Relaxed crystal structures

HfSI (P42/mmc), relaxed in r2SCAN+rVV10:
{"group": "P4_2/mmc", "cell": {"a": 7.889, "c": 5.011}, "sites": [["Hf", "4j", 0.2137, 0, 0], ["S", "4l", 0.243, 0, 0.5], ["I", "4k", 0.24, 0.5, 0.5]]}

NaHgI (P4/nmm), relaxed in r2SCAN+rVV10:
{"group": "P4/nmm", "origin": 1, "cell": {"a": 4.393, "c": 9.769}, "sites": [["Hg", "2a", 0, 0, 0], ["Na", "2c", 0, 0.5, 0.3372], ["I", "2c", 0, 0.5, 0.666]]}
